Relaxed surfaces of MoW3N6 (P63/mcm)

Miller indices refer to the conventional cell with roughly a = 5.0 Å, c = 9.9 Å. A slab's termination, or an adsorbate's site, needn't be the most stable one. Unless it was free, the lattice is the bulk crystal's, which may come from another functional.

A (10-12) slab with MoN6W beyond the crystal's formula (Mo8N48W22), relaxed in PBEsol:
78
Lattice="4.9691 0 0 0 13.1465 0 0 0 27.2788" pbc="T T F"
N 4.132 0.194 7.48
N 3.322 6.767 7.48
N 1.103 2.67 7.646
N 1.382 9.243 7.646
W 0.714 0.872 8.18
W 1.77 7.445 8.18
N 0.805 5.635 8.456
N 1.68 12.209 8.456
Mo 0.025 3.482 8.921
Mo 2.459 10.055 8.921
N 4.24 1.868 9.278
W 4.137 6.566 9.259
N 3.214 8.441 9.278
W 3.317 13.139 9.259
N 3.386 4.667 9.538
N 4.068 11.241 9.538
N 1.701 0.93 10.115
N 0.784 7.504 10.115
W 1.715 5.646 10.356
W 0.769 12.22 10.356
N 0.864 3.779 10.635
N 1.62 10.352 10.635
N 3.349 6.571 11.204
N 4.105 13.144 11.204
W 4.14 4.675 11.504
W 3.314 11.249 11.504
N 3.303 2.787 11.775
N 4.151 9.36 11.775
Mo 2.472 0.9 11.994
Mo 0.012 7.473 11.994
N 0.847 5.668 12.276
N 1.637 12.242 12.276
W 1.663 3.787 12.544
W 0.821 10.36 12.544
N 0.877 1.87 12.803
N 1.607 8.443 12.803
N 3.312 4.694 13.422
N 4.142 11.267 13.422
W 4.199 2.816 13.639
W 3.255 9.39 13.639
N 3.312 0.939 13.857
N 4.142 7.513 13.857
N 0.877 3.763 14.476
N 1.607 10.337 14.476
W 1.663 1.846 14.735
W 0.821 8.419 14.735
N 1.637 6.538 15.003
N 0.847 13.111 15.003
Mo 2.472 4.733 15.285
Mo 0.012 11.306 15.285
N 3.303 2.846 15.504
N 4.151 9.419 15.504
W 4.14 0.958 15.774
W 3.314 7.531 15.774
N 4.105 5.635 16.075
N 3.349 12.208 16.075
N 0.864 1.854 16.644
N 1.62 8.427 16.644
W 0.769 6.56 16.923
W 1.715 13.133 16.923
N 1.701 4.703 17.164
N 0.784 11.276 17.164
N 3.386 0.966 17.741
N 4.068 7.539 17.741
N 4.24 3.765 18.001
W 3.317 5.64 18.02
N 3.214 10.338 18.001
W 4.137 12.213 18.02
Mo 0.025 2.151 18.358
Mo 2.459 8.724 18.358
N 1.68 6.571 18.823
N 0.805 13.144 18.823
W 0.714 4.761 19.099
W 1.77 11.334 19.099
N 1.103 2.963 19.632
N 1.382 9.536 19.632
N 4.132 5.439 19.799
N 3.322 12.013 19.799

A (10-12) slab with N6 beyond the crystal's formula (Mo6N42W18), relaxed in PBEsol:
66
Lattice="4.9691 0 0 0 13.1465 0 0 0 28.2771" pbc="T T F"
N 3.264 5.015 7.213
N 3.603 4.222 7.929
N 0.86 1.859 8.45
W 4.341 2.634 9.064
N 3.355 1.028 9.448
N 4.155 7.678 9.621
N 1.09 10.159 9.739
N 0.811 3.755 10.101
W 1.676 1.8 10.288
W 0.726 8.394 10.327
N 1.686 6.514 10.592
N 0.832 13.095 10.608
N 3.286 2.897 11.006
Mo 2.201 4.531 10.995
Mo 0.037 11.005 11.033
W 4.174 0.97 11.368
W 3.328 7.503 11.41
N 4.243 9.383 11.403
N 3.418 12.194 11.627
N 4.038 5.614 11.694
N 1.69 8.42 12.243
N 0.835 1.861 12.253
W 1.742 0.01 12.469
W 0.755 6.556 12.502
N 0.878 11.284 12.744
N 1.621 4.665 12.794
N 3.375 0.959 13.293
N 4.094 7.503 13.354
W 3.296 5.601 13.628
W 4.163 12.198 13.586
N 4.117 3.717 13.903
N 3.327 10.305 13.884
Mo 0 1.877 14.139
Mo 2.485 8.45 14.139
N 0.853 0.037 14.374
N 1.642 6.595 14.393
W 1.673 11.299 14.649
W 0.806 4.702 14.691
N 0.875 9.398 14.923
N 1.594 2.795 14.984
N 4.091 5.617 15.533
N 3.348 12.236 15.483
W 3.228 3.744 15.808
W 4.215 10.345 15.775
N 4.135 1.894 16.024
N 3.28 8.48 16.034
N 1.551 4.706 16.65
N 0.931 11.286 16.584
W 0.796 2.784 16.909
N 0.726 7.518 16.874
W 1.642 9.398 16.867
Mo 4.932 5.896 17.245
N 1.684 0.857 17.272
Mo 2.768 12.37 17.282
N 4.137 3.805 17.67
N 3.283 10.386 17.686
W 4.244 8.506 17.95
W 3.293 1.954 17.989
N 4.158 -0.001 18.176
N 3.88 6.742 18.538
N 0.815 9.223 18.656
N 1.614 2.726 18.829
W 0.628 1.12 19.213
N 4.109 1.895 19.827
N 1.366 12.679 20.348
N 1.705 11.885 21.064

A (10-12) slab with MoN4W beyond the crystal's formula (Mo8N46W22), relaxed in PBEsol:
76
Lattice="4.9691 0 0 0 13.1465 0 0 0 27.2788" pbc="T T F"
N 4.165 0.219 7.481
N 3.441 6.913 7.546
N 1.068 2.724 7.576
N 1.737 9.236 7.754
W 0.723 0.974 8.208
W 1.795 7.367 8.21
N 0.833 5.574 8.437
N 1.635 12.251 8.424
Mo 0.074 3.545 8.921
Mo 2.347 10.512 8.852
W 3.332 0.07 9.256
N 4.213 1.919 9.265
W 4.13 6.487 9.273
N 4.083 11.248 9.506
N 3.405 4.623 9.564
N 1.668 0.958 10.127
N 0.797 7.491 10.065
W 1.728 5.618 10.366
W 0.759 12.237 10.369
N 1.63 10.335 10.607
N 0.878 3.762 10.669
N 4.089 0.004 11.208
N 3.335 6.567 11.193
W 4.147 4.66 11.535
W 3.318 11.246 11.489
N 4.143 9.35 11.725
N 3.314 2.78 11.798
Mo 4.951 7.469 11.928
Mo 2.462 0.945 11.992
N 0.848 5.671 12.281
N 1.651 12.241 12.258
W 0.819 10.345 12.512
W 1.668 3.782 12.57
N 0.874 1.868 12.842
N 1.595 8.442 12.785
N 3.311 4.689 13.445
N 4.145 11.257 13.391
W 3.253 9.383 13.603
W 4.2 2.823 13.676
N 4.143 7.517 13.834
N 3.308 0.949 13.888
N 1.61 10.338 14.437
N 0.889 3.765 14.494
W 0.817 8.424 14.709
W 1.666 1.861 14.767
N 1.637 6.535 14.998
N 0.833 13.111 15.021
Mo 0.023 11.262 15.287
Mo 2.503 4.737 15.351
N 4.14 9.426 15.481
N 3.31 2.856 15.554
W 3.307 7.547 15.743
W 4.136 0.96 15.789
N 4.119 5.639 16.086
N 3.365 12.202 16.071
N 1.606 8.445 16.61
N 0.855 1.872 16.672
W 0.756 6.588 16.913
W 1.725 13.116 16.91
N 1.688 4.715 17.214
N 0.817 11.248 17.151
N 4.049 7.583 17.715
N 3.37 0.958 17.772
W 3.323 5.719 18.005
N 3.241 10.287 18.014
W 4.122 12.136 18.022
Mo 0.138 1.695 18.427
Mo 2.41 8.661 18.358
N 1.652 6.632 18.842
N 0.849 13.101 18.855
W 0.689 4.84 19.069
W 1.762 11.232 19.071
N 0.748 2.97 19.525
N 4.013 5.293 19.733
N 1.417 9.482 19.703
N 3.289 11.987 19.798

A (10-12) slab with Mo2N8W2 beyond the crystal's formula (Mo8N44W20), relaxed in PBEsol:
72
Lattice="4.9691 0 0 0 13.1465 0 0 0 27.2788" pbc="T T F"
N 0.716 3.822 7.487
N 3.861 6.398 7.604
W 4.183 4.619 8.207
N 3.218 2.634 8.468
N 4.357 9.353 8.493
N 1.692 12.231 8.705
Mo 4.958 7.251 8.847
Mo 2.272 0.758 9.049
W 1.592 3.697 9.242
N 0.768 5.589 9.202
W 0.772 10.484 9.276
N 1.621 8.545 9.437
N 0.775 1.763 9.599
N 3.258 4.612 10.08
W 3.315 9.411 10.24
N 4.253 11.248 10.201
W 4.124 2.742 10.379
N 4.139 7.532 10.559
N 3.254 0.843 10.698
N 1.682 10.376 11.136
N 0.823 3.717 11.198
W 0.872 8.449 11.413
W 1.603 1.821 11.56
N 1.678 6.545 11.694
N 0.795 13.091 11.844
Mo 2.461 4.671 11.944
Mo 0.095 11.194 12.029
N 4.159 9.41 12.201
N 3.279 2.822 12.283
W 3.324 7.55 12.464
W 4.111 0.931 12.602
N 4.098 5.631 12.748
N 3.375 12.172 12.89
N 1.671 8.47 13.325
N 0.808 1.856 13.457
W 0.783 6.6 13.57
W 1.701 13.118 13.709
N 1.677 4.716 13.822
N 0.814 11.248 13.954
N 4.079 7.546 14.388
N 3.356 0.94 14.53
W 3.343 5.641 14.677
W 4.13 12.168 14.815
N 4.175 3.749 14.996
N 3.294 10.308 15.078
Mo 2.389 8.524 15.249
Mo 0.023 1.901 15.334
N 1.69 6.627 15.434
N 0.806 0.027 15.585
W 0.881 4.75 15.718
W 1.612 11.269 15.866
N 1.662 2.854 16.081
N 0.802 9.342 16.142
N 4.2 5.729 16.581
N 3.314 12.186 16.72
W 3.33 3.83 16.9
W 4.139 10.307 17.039
N 3.2 8.47 17.078
N 4.196 1.96 17.199
N 1.709 4.808 17.68
N 0.864 11.173 17.842
W 0.892 2.874 18.036
W 1.712 9.234 18.003
N 1.716 0.982 18.077
Mo 0.213 5.813 18.23
Mo 2.496 12.467 18.432
N 0.792 7.487 18.573
N 4.236 3.938 18.811
N 3.096 10.365 18.786
W 3.271 1.953 19.072
N 3.593 0.173 19.675
N 1.768 2.75 19.792

A (10-12) slab with MoN4W beyond the crystal's formula (Mo8N46W22), relaxed in PBEsol:
76
Lattice="4.9691 0 0 0 13.1465 0 0 0 27.2788" pbc="T T F"
N 4.206 0.182 7.492
N 1.089 2.711 7.615
N 1.132 9.355 7.754
W 0.773 0.928 8.205
N 0.726 5.737 8.442
W 1.578 7.674 8.413
N 1.717 12.164 8.443
N 3.343 8.395 8.834
Mo 4.962 3.521 8.889
Mo 2.396 10.253 8.872
N 4.219 1.895 9.241
W 3.359 0.009 9.26
W 4.13 6.68 9.406
N 3.365 4.728 9.494
N 4.101 11.225 9.536
N 1.696 0.925 10.096
N 0.863 7.606 10.178
W 1.693 5.648 10.337
W 0.798 12.191 10.348
N 0.835 3.787 10.601
N 1.676 10.303 10.629
N 4.128 13.134 11.2
N 3.291 6.563 11.255
W 4.111 4.666 11.482
W 3.347 11.235 11.503
N 3.296 2.775 11.752
N 4.157 9.347 11.777
Mo 2.479 0.905 11.968
Mo 4.926 7.474 11.997
N 0.83 5.652 12.255
N 1.667 12.222 12.264
W 1.646 3.768 12.511
W 0.842 10.342 12.549
N 0.87 1.856 12.794
N 1.6 8.439 12.851
N 3.287 4.681 13.395
N 4.162 11.261 13.414
W 4.189 2.817 13.626
W 3.265 9.39 13.653
N 3.291 0.945 13.865
N 4.167 7.525 13.884
N 0.884 3.768 14.428
N 1.615 10.35 14.484
W 1.642 1.865 14.73
W 0.839 8.438 14.768
N 1.655 6.554 15.024
N 0.817 13.131 15.015
Mo 2.528 4.733 15.281
Mo 0.006 11.302 15.311
N 3.297 2.859 15.502
N 4.158 9.431 15.527
W 4.107 0.971 15.776
W 3.343 7.54 15.797
N 4.163 5.643 16.024
N 3.326 12.219 16.079
N 0.808 1.904 16.65
N 1.65 8.419 16.678
W 1.687 0.015 16.931
W 0.791 6.558 16.942
N 1.622 4.601 17.101
N 0.789 11.281 17.183
N 3.352 0.981 17.742
N 4.089 7.478 17.785
W 3.323 5.527 17.873
N 3.235 10.311 18.037
W 4.095 12.197 18.019
Mo 0.089 1.953 18.407
N 4.111 3.812 18.445
Mo 2.492 8.685 18.39
N 0.767 0.042 18.836
N 1.758 6.469 18.837
W 0.906 4.533 18.866
W 1.711 11.278 19.074
N 1.352 2.851 19.525
N 1.396 9.496 19.664
N 3.248 12.024 19.787

A (10-12) slab with MoN8W beyond the crystal's formula (Mo8N50W22), relaxed in PBEsol:
80
Lattice="4.9691 0 0 0 13.1465 0 0 0 31.5301" pbc="T T F"
N 2.937 4.754 7.203
N 3.359 4.023 7.948
N 0.78 1.789 8.467
W 4.246 2.559 9.092
N 3.299 0.878 9.489
N 0.761 3.694 10.086
W 1.636 1.695 10.259
N 1.895 6.496 10.628
N 0.764 12.885 10.598
N 4.217 9.404 10.822
Mo 2.143 4.529 10.91
N 3.22 2.813 10.984
Mo 4.788 11.084 11.192
W 4.111 0.868 11.354
W 3.323 7.699 11.446
N 4.094 5.788 11.605
N 3.285 12.102 11.726
N 0.797 1.776 12.189
N 1.749 8.429 12.285
W 0.82 6.605 12.411
W 1.652 13.069 12.501
N 1.673 4.698 12.727
N 0.775 11.173 12.839
N 3.322 0.928 13.297
N 4.156 7.57 13.308
W 3.372 5.624 13.555
W 4.091 12.169 13.688
N 4.162 3.727 13.791
N 3.277 10.289 13.972
Mo 4.942 1.874 14.062
Mo 2.528 8.397 14.119
N 0.798 0.019 14.403
N 1.685 6.593 14.356
W 0.842 4.729 14.606
W 1.626 11.273 14.731
N 1.618 2.811 14.871
N 0.878 9.366 15.002
N 4.163 5.637 15.464
N 3.291 12.198 15.592
W 3.274 3.768 15.691
W 4.179 10.315 15.839
N 4.163 1.886 15.938
N 3.291 8.446 16.066
N 1.606 4.718 16.528
N 0.867 11.273 16.659
W 0.858 2.811 16.799
W 1.642 9.355 16.924
N 1.687 0.918 17.127
N 0.799 7.49 17.175
Mo 4.926 5.686 17.411
Mo 2.512 12.209 17.468
N 4.177 3.794 17.558
N 3.291 10.356 17.739
W 3.363 1.914 17.842
W 4.082 8.459 17.976
N 4.132 0.009 18.233
N 3.298 6.513 18.222
N 1.71 2.911 18.691
N 0.812 9.385 18.803
W 0.832 1.014 19.029
W 1.664 7.478 19.119
N 0.735 5.655 19.245
N 1.688 12.307 19.341
N 4.168 1.981 19.804
N 3.36 8.295 19.925
W 4.131 6.385 20.084
W 3.343 0.069 20.176
Mo 2.665 2.999 20.338
N 4.234 11.271 20.546
Mo 0.342 9.554 20.62
N 3.236 4.679 20.708
N 1.721 1.198 20.932
N 0.59 7.588 20.902
W 0.848 12.388 21.271
N 1.724 10.389 21.444
N 4.155 0.059 22.041
W 3.208 11.524 22.438
N 1.704 12.295 23.063
N 4.095 10.06 23.582
N 4.517 9.329 24.327

A (10-12) slab with N2 beyond the crystal's formula (Mo8N50W24), relaxed in PBEsol:
82
Lattice="4.9691 0 0 0 13.1465 0 0 0 28.2248" pbc="T T F"
N 1.762 0.785 7.397
N 1.671 10.637 7.765
W 0.793 12.406 7.837
N 0.802 3.988 7.971
N 3.918 6.478 8.066
N 4.039 12.935 8.303
W 4.236 4.717 8.696
W 3.29 11.145 8.771
N 3.331 2.847 8.903
N 4.138 9.335 8.958
Mo 2.438 1.076 9.123
Mo 4.943 7.286 9.402
N 1.658 12.31 9.558
W 1.647 3.816 9.736
N 0.777 5.672 9.746
W 0.8 10.337 9.743
N 0.883 1.905 10.013
N 1.58 8.416 10.017
N 3.305 4.715 10.604
N 4.116 11.243 10.627
W 4.205 2.845 10.852
W 3.239 9.365 10.853
N 3.33 0.983 11.044
N 4.115 7.518 11.138
N 0.874 3.768 11.7
N 1.597 10.326 11.657
W 1.665 1.855 11.96
W 0.83 8.43 11.989
N 0.825 13.111 12.192
N 1.664 6.539 12.268
Mo 2.494 4.679 12.474
Mo 4.966 11.263 12.492
N 3.322 2.852 12.745
N 4.128 9.422 12.75
W 4.14 0.963 12.968
W 3.31 7.534 13.038
N 4.094 5.624 13.317
N 3.35 12.194 13.257
N 0.82 1.864 13.865
N 1.653 8.458 13.899
W 0.773 6.575 14.143
W 1.711 13.143 14.082
N 0.832 11.26 14.326
N 1.664 4.708 14.36
N 3.36 0.947 14.907
N 4.103 7.524 14.968
W 4.144 12.184 15.187
W 3.313 5.608 15.257
N 4.131 3.72 15.48
N 3.326 10.296 15.475
Mo 2.488 8.455 15.733
Mo 4.959 1.893 15.75
N 0.821 0.032 15.957
N 1.66 6.607 16.033
W 1.655 11.288 16.236
W 0.819 4.716 16.265
N 1.611 2.804 16.525
N 0.888 9.392 16.568
N 3.339 12.2 17.087
N 4.124 5.589 17.181
W 3.249 3.727 17.373
W 4.215 10.353 17.372
N 4.148 1.857 17.621
N 3.337 8.475 17.598
N 1.601 4.667 18.212
N 0.905 11.302 18.207
N 1.707 0.899 18.479
W 0.837 2.755 18.489
W 1.685 9.381 18.481
N 0.827 7.408 18.667
Mo 2.511 12.432 18.823
Mo 0.047 5.495 19.101
N 4.123 3.724 19.322
N 3.315 10.383 19.266
W 3.217 1.854 19.529
W 4.164 8.573 19.453
N 3.414 6.783 19.922
N 3.535 0.093 20.158
N 1.682 2.584 20.254
W 1.692 7.312 20.388
N 0.814 9.081 20.46
N 0.722 5.786 20.828

A (10-12) slab with MoN2W beyond the crystal's formula (Mo8N44W22), relaxed in PBEsol:
74
Lattice="4.9691 0 0 0 13.1465 0 0 0 27.2788" pbc="T T F"
N 4.035 0.337 7.542
N 1.182 9.339 7.71
N 0.717 2.693 7.752
W 0.7 0.817 8.214
N 0.805 5.763 8.394
W 1.655 7.655 8.409
N 1.646 12.161 8.402
Mo 0.108 3.999 8.815
Mo 2.357 10.257 8.846
N 3.302 8.469 9.022
W 3.345 13.063 9.275
W 4.09 6.682 9.361
N 3.33 4.703 9.494
N 4.072 11.196 9.555
N 1.694 0.911 10.061
N 0.848 7.577 10.18
W 1.69 5.653 10.372
W 0.777 12.171 10.354
N 0.811 3.761 10.573
N 1.655 10.308 10.644
N 3.35 6.577 11.236
N 4.133 13.136 11.191
W 4.104 4.666 11.484
W 3.332 11.227 11.531
N 3.295 2.77 11.705
N 4.142 9.353 11.794
Mo 2.507 0.907 11.925
Mo 0.023 7.538 12.015
N 0.814 5.648 12.253
N 1.659 12.231 12.262
W 1.642 3.753 12.494
W 0.835 10.346 12.562
N 0.879 1.853 12.783
N 1.623 8.444 12.865
N 3.287 4.674 13.375
N 4.162 11.268 13.437
W 4.183 2.8 13.593
W 3.271 9.407 13.686
N 3.292 0.938 13.842
N 4.167 7.533 13.903
N 0.861 3.763 14.413
N 1.606 10.354 14.496
W 1.649 1.86 14.717
W 0.842 8.453 14.785
N 1.671 6.558 15.025
N 0.826 13.122 15.017
Mo 2.462 4.668 15.264
Mo 4.947 11.299 15.354
N 3.312 2.854 15.485
N 4.158 9.436 15.574
W 4.122 0.979 15.748
W 3.349 7.54 15.795
N 4.104 5.629 16.042
N 3.321 12.217 16.088
N 0.829 1.898 16.635
N 1.674 8.445 16.705
W 1.708 0.035 16.925
W 0.795 6.554 16.906
N 1.637 4.629 17.099
N 0.79 11.295 17.217
N 3.382 1.01 17.724
N 4.124 7.503 17.785
W 3.363 5.524 17.918
W 4.109 12.29 18.003
N 4.152 3.737 18.257
Mo 0.127 1.949 18.433
Mo 2.376 8.207 18.464
N 0.839 0.046 18.877
W 0.829 4.551 18.87
N 1.679 6.443 18.885
W 1.784 11.39 19.065
N 1.768 9.513 19.527
N 1.303 2.867 19.569
N 3.419 11.869 19.737

A (10-12) slab with Mo2N6W2 beyond the crystal's formula (Mo8N42W20), relaxed in PBEsol:
70
Lattice="4.9691 0 0 0 13.1465 0 0 0 26.0992" pbc="T T F"
N 3.71 6.471 7.111
W 4.115 4.739 7.793
N 3.163 2.725 7.853
N 4.379 9.362 7.868
N 1.712 12.252 8.109
Mo 4.856 7.45 8.199
N 0.833 5.508 8.305
Mo 2.259 0.8 8.426
W 0.844 10.518 8.721
W 1.581 3.747 8.779
N 1.629 8.568 8.846
N 0.75 1.795 8.985
N 3.31 4.691 9.527
N 4.248 11.242 9.573
W 3.324 9.407 9.659
W 4.104 2.747 9.787
N 4.189 7.513 9.964
N 3.228 0.855 10.073
N 1.684 10.369 10.573
N 0.8 3.709 10.654
W 0.9 8.44 10.83
W 1.581 1.809 10.965
N 1.684 6.543 11.099
N 0.785 13.082 11.236
Mo 2.462 4.686 11.35
Mo 0.058 11.207 11.405
N 4.178 9.398 11.612
N 3.266 2.807 11.686
W 3.344 7.536 11.876
W 4.094 0.913 11.989
N 4.107 5.627 12.187
N 3.357 12.16 12.29
N 1.699 8.464 12.736
N 0.782 1.84 12.85
W 0.8 6.604 12.99
W 1.684 13.114 13.11
N 1.703 4.731 13.25
N 0.785 11.254 13.363
N 4.096 7.558 13.809
N 3.347 0.945 13.912
W 3.36 5.658 14.11
W 4.11 12.182 14.223
N 4.188 3.764 14.413
N 3.275 10.32 14.487
Mo 0.022 1.885 14.749
Mo 2.427 8.511 14.695
N 1.699 6.637 14.863
N 0.8 0.029 15.001
W 0.904 4.763 15.134
W 1.584 11.278 15.27
N 1.685 2.863 15.445
N 0.8 9.349 15.526
N 4.226 5.717 16.026
N 3.265 12.205 16.135
W 3.349 3.824 16.312
W 4.13 10.311 16.44
N 3.206 8.476 16.526
N 4.144 1.881 16.572
N 1.735 4.776 17.114
W 0.903 2.824 17.32
N 0.855 11.15 17.253
W 1.641 9.2 17.378
Mo 0.226 5.772 17.673
N 1.652 1.063 17.794
Mo 2.598 12.268 17.9
N 0.772 7.466 17.99
N 4.291 3.847 18.246
N 3.075 10.356 18.231
W 3.339 1.832 18.306
N 3.744 0.1 18.988
